Relaxed structures: I41/amd Sn(100) on Fm-3m Ir(100)

2 cells of Sn(100) on 5 of Ir(100), with [001] along [01-3]; the film is strained by +3.8% and −4.9% in the plane and +0.8% along its normal. The learned potential PET-MAD placed the film on the substrate, for up to three pairs of terminations. DFT then relaxed up to 6 Å on each side of the interface, with the rest of the substrate held and the rest of the film rigid, and the same atoms of each slab alone.

The interface (Ir35Sn16), relaxed in r2SCAN+rVV10:
51
Lattice="2.71 5.4201 0 -5.4201 2.71 0 0 0 35.84" pbc="T T F"
Ir -2.705 2.704 6.77
Ir 0.005 2.704 6.77
Ir -2.705 5.414 6.77
Ir 0.005 5.414 6.77
Ir -2.705 8.124 6.77
Ir -1.352 1.351 8.595
Ir -4.062 4.062 8.595
Ir -1.352 4.062 8.595
Ir 1.358 4.062 8.595
Ir -1.352 6.772 8.595
Ir -2.709 2.709 10.523
Ir 0.001 2.709 10.523
Ir -2.709 5.419 10.523
Ir 0.001 5.419 10.523
Ir -2.709 8.129 10.523
Ir -1.355 1.355 12.454
Ir -4.065 4.065 12.454
Ir -1.355 4.065 12.454
Ir 1.355 4.065 12.454
Ir -1.355 6.775 12.454
Ir -2.71 2.71 14.359
Ir 0 2.711 14.376
Ir -2.711 5.421 14.375
Ir 0.002 5.419 14.375
Ir 2.71 5.419 14.376
Ir -1.374 1.375 16.278
Ir -4.046 4.045 16.278
Ir -1.375 4.045 16.279
Ir 1.355 4.065 16.275
Ir -1.335 6.795 16.279
Ir -0.011 0.011 18.132
Ir 0.012 2.699 18.133
Ir -2.7 5.431 18.13
Ir -0.01 5.409 18.131
Ir -2.71 2.71 18.643
Sn -1.449 0.927 20.267
Sn -0.914 3.975 20.267
Sn -3.97 4.494 20.267
Sn -1.795 6.865 20.266
Sn -0.763 3.62 23.25
Sn -3.62 4.678 23.245
Sn 0.916 6.167 23.245
Sn -1.941 7.226 23.249
Sn -1.42 1.891 26.226
Sn -3.993 3.532 26.221
Sn -0.065 4.601 26.226
Sn -2.638 6.242 26.221
Sn -0.648 3.44 29.032
Sn -3.41 4.698 29.024
Sn 0.707 6.15 29.032
Sn -2.056 7.408 29.024

The strained slab of I41/amd Sn(100) alone (Sn16), relaxed in r2SCAN+rVV10:
16
Lattice="2.71 5.4201 0 -5.4201 2.71 0 0 0 22.4" pbc="T T F"
Sn -1.347 2.039 6.965
Sn -4.05 3.409 6.962
Sn 0.008 4.749 6.965
Sn -2.695 6.119 6.962
Sn -0.643 3.448 9.714
Sn -3.4 4.708 9.711
Sn 0.715 6.157 9.714
Sn -2.042 7.417 9.711
Sn -1.415 1.889 12.699
Sn -3.988 3.529 12.694
Sn -0.06 4.599 12.699
Sn -2.632 6.239 12.694
Sn -0.643 3.437 15.505
Sn -3.405 4.695 15.498
Sn 0.712 6.147 15.505
Sn -2.05 7.405 15.498
